Relaxed surfaces of TaAgF6 (P42/mcm)

Miller indices refer to the conventional cell with roughly a = 5.0 Å, c = 9.6 Å. A slab's termination, or an adsorbate's site, needn't be the most stable one. Unless it was free, the lattice is the bulk crystal's, which may come from another functional.

A (102) slab (6 Ag, 36 F and 6 Ta atoms), relaxed in HSE06+D4 with the first 32 atoms held:
48
Lattice="5.0087 0 0 0 13.7205 0 0 0 25.0109" pbc="T T F"
F 0.729 6.295 6.033
F 4.279 13.155 6.033
F 1.31 0.857 7.137
F 3.699 7.717 7.137
F 3.795 4.91 7.235
F 1.214 11.77 7.235
Ta 4.933 6.384 7.713
Ta 0.076 13.244 7.713
Ag 2.557 2.982 7.966
Ag 2.452 9.843 7.966
F 3.903 0.926 8.269
F 1.106 7.786 8.269
F 1.18 5.123 8.44
F 3.829 11.983 8.44
F 4.054 6.391 9.435
F 0.955 13.252 9.435
F 0.934 2.377 9.639
F 4.074 9.237 9.639
F 3.602 3.579 10.258
F 1.407 10.439 10.258
F 4.112 1.072 11.138
F 0.897 7.933 11.138
Ta 0 2.75 11.255
Ag 2.554 6.18 11.255
Ta 0 9.61 11.255
Ag 2.454 13.04 11.255
F 0.897 4.428 11.373
F 4.112 11.288 11.373
F 1.407 1.921 12.253
F 3.602 8.782 12.253
F 4.074 3.123 12.872
F 0.934 9.983 12.872
F 4.007 5.974 13.195
F 1.002 12.834 13.195
F 3.875 0.397 14.159
F 1.134 7.257 14.159
F 1.082 4.6 14.313
F 3.927 11.46 14.313
Ag 2.471 2.535 14.631
Ag 2.538 9.395 14.631
Ta 4.914 5.987 14.895
Ta 0.095 12.848 14.895
F 1.229 0.589 15.397
F 3.78 7.449 15.397
F 3.706 4.644 15.493
F 1.302 11.504 15.493
F 0.736 6.071 16.56
F 4.273 12.931 16.56
